Relaxed point defects in Sc2NiTiO6 (R3)

Each is one defect in a periodic cell, named by the atoms that it adds and removes. Nearby atoms may have rearranged, and its site needn't be the most stable one. Unless it was free, the lattice is the bulk crystal's, which may come from another functional.

One O vacancy (Ni8O47Sc16Ti8, net moment 14 μB), relaxed in r2SCAN+U:
79
Lattice="5.2026 9.0111 0 0 -18.0223 0 0 6.0074 -9.2895" pbc="T T T"
Ni 2.612 -4.522 -9.036
Ni 5.2 -0.004 -9.006
Ni 2.613 4.517 -9.011
Ni 5.184 9.016 -9.005
O 3.345 -2.815 -8.157
O 1.07 -1.51 -8.151
O 1.079 -10.545 -8.137
O 0.791 -7.317 -8.132
O 0.758 -4.686 -8.147
O 3.342 -0.17 -8.134
O 0.661 1.746 -8.098
O 3.673 2.993 -8.149
O 0.67 4.287 -8.124
O 3.382 6.189 -8.145
O 3.342 8.827 -8.141
Sc 0.017 -3.004 -7.306
Sc 5.154 -2.984 -7.287
Sc 2.615 1.493 -7.289
Sc 2.546 -7.616 -7.196
Sc 2.609 -1.492 -6.597
Sc 5.194 3.003 -6.604
Sc 2.593 7.466 -6.599
Sc 0.105 3.022 -6.501
O 1.799 -8.861 -5.803
O 1.904 -6.046 -5.79
O 4.268 -4.389 -5.789
O 1.616 -3.123 -5.773
O 4.453 -1.648 -5.793
O 1.669 0.167 -5.778
O 4.173 1.442 -5.795
O 4.298 4.675 -5.767
O 1.615 5.849 -5.774
O 4.499 7.471 -5.773
O 4.243 10.433 -5.773
O 1.922 2.968 -5.738
Ti 2.59 -4.5 -4.882
Ti 5.193 9.008 -4.872
Ti 5.181 0.01 -4.848
Ti 2.637 4.535 -4.832
Ni 2.611 -7.507 -4.363
Ni 0.008 -2.998 -4.375
Ni 5.194 -3.012 -4.385
Ni 2.606 1.514 -4.368
O 1.085 -13.535 -3.485
O 0.786 -10.349 -3.496
O 3.687 -9.033 -3.489
O 0.77 -7.631 -3.488
O 3.39 -5.815 -3.492
O 1.086 -4.516 -3.491
O 3.347 -3.19 -3.505
O 0.762 -1.314 -3.486
O 3.609 -0.007 -3.469
O 0.741 1.32 -3.487
O 3.383 3.215 -3.47
O 3.355 5.838 -3.485
Sc 2.602 -1.501 -2.665
Sc 0.018 -15.026 -2.637
Sc 2.579 -10.505 -2.639
Sc 0.013 -6 -2.628
Sc 2.647 -4.539 -1.989
Sc 5.182 0.017 -2.031
Sc 5.189 9.016 -1.958
Sc 2.597 4.501 -1.936
O 1.879 -9.017 -1.168
O 1.709 -11.858 -1.105
O 4.282 -7.349 -1.118
O 1.612 -6.081 -1.095
O 4.513 -4.542 -1.116
O 1.733 -2.863 -1.126
O 4.229 -1.617 -1.127
O 1.871 -0.064 -1.098
O 4.282 1.666 -1.121
O 1.619 2.876 -1.116
O 4.46 4.503 -1.054
O 4.22 7.381 -1.06
Ti 0.11 -2.985 -0.269
Ti 0.003 -11.995 -0.228
Ti 2.575 -7.526 -0.232
Ti 2.601 1.49 -0.226
